Relaxed structures from a DFT study of gaseous SnCl3(OH); name: trichloro(hydroxo)tin

They can include metastable forms and fragments. An ion may have rearranged or come apart. Learned potentials proposed many of the starting structures.

The neutral form of SnCl3(OH) (3 Cl, 1 H, 1 O and 1 Sn atoms, singlet), relaxed in ωB97X-D3(BJ):
6
pbc="F F F"
Sn -0.171 0.07 -0.308
Cl 0.022 -1.351 -2.075
Cl -0.263 2.202 -1.099
Cl -2.062 -0.406 0.885
O 1.357 -0.124 0.852
H 1.118 -0.391 1.745

The cation of SnCl3(OH) (3 Cl, 1 H, 1 O and 1 Sn atoms, charge +1, doublet), relaxed in ωB97X-D3(BJ):
6
pbc="F F F"
Sn -0.179 0.224 -0.6
Cl 0.309 -1.46 -1.972
Cl -0.13 2.345 -1.252
Cl -1.71 -0.294 1.065
O 0.744 0.042 1.223
H 0.966 -0.857 1.536

The anion of SnCl3(OH) (3 Cl, 1 H, 1 O and 1 Sn atoms, charge -1, doublet), relaxed in ωB97X-D3(BJ):
6
pbc="F F F"
Sn -0.431 -0.17 -0.436
Cl 0.543 -1.24 -2.445
Cl -0.27 2.151 -1.022
Cl -1.924 -0.037 1.6
O 1.175 -0.435 0.697
H 0.908 -0.268 1.607
